Relaxed surfaces of SiTe (Cmc21)

Miller indices refer to the conventional cell with roughly a = 3.8 Å, b = 16.6 Å, c = 28.5 Å. A slab's termination, or an adsorbate's site, needn't be the most stable one. Unless it was free, the lattice is the bulk crystal's, which may come from another functional.

A (010) slab (32 Si and 32 Te atoms), relaxed in r2SCAN+rVV10:
64
Lattice="3.8344 0 0 0 28.7197 0 0 0 34.3706" pbc="T T F"
Te 0 18.953 7.169
Te 0 22.752 8.473
Si 1.917 19.237 8.782
Te 0 15.096 8.889
Si 1.917 21.519 9.593
Te 0 26.276 10.352
Si 1.917 15.481 10.489
Si 1.917 17.832 10.648
Te 0 11.574 10.879
Si 1.917 25.109 11.521
Si 1.917 22.742 11.622
Te 0 18.98 11.86
Te 0 1.103 12.307
Si 1.917 11.954 12.487
Si 1.917 14.322 12.56
Te 0 8.083 12.826
Te 0 22.418 13.259
Si 1.917 28.67 13.49
Si 1.917 26.305 13.564
Te 0 15.488 13.744
Te 0 4.62 14.229
Si 1.917 8.384 14.461
Si 1.917 10.754 14.533
Te 0 25.945 15.185
Si 1.917 3.463 15.429
Te 1.917 18.958 15.429
Si 1.917 1.112 15.557
Te 0 11.935 15.698
Si 1.917 7.134 16.478
Te 1.917 22.755 16.786
Si 0 19.218 17.063
Te 0 0.763 17.177
Te 1.917 15.123 17.194
Si 1.917 4.858 17.307
Te 0 8.395 17.585
Si 0 21.494 17.893
Te 1.917 26.295 18.673
Si 0 15.472 18.813
Te 0 4.598 18.941
Si 0 17.823 18.942
Te 1.917 11.585 19.186
Si 0 25.114 19.838
Si 0 22.744 19.909
Te 1.917 18.98 20.141
Te 1.917 1.128 20.626
Si 0 11.945 20.806
Si 0 14.31 20.88
Te 1.917 8.059 21.112
Te 1.917 22.443 21.545
Si 0 28.682 21.811
Si 0 26.314 21.884
Te 1.917 15.463 22.064
Te 1.917 4.62 22.511
Si 0 8.382 22.749
Si 0 10.75 22.849
Te 1.917 25.934 23.491
Si 0 3.473 23.723
Si 0 1.121 23.881
Te 1.917 11.916 24.019
Si 0 7.159 24.778
Te 1.917 0.736 25.482
Si 0 4.877 25.588
Te 1.917 8.392 25.898
Te 1.917 4.593 27.202
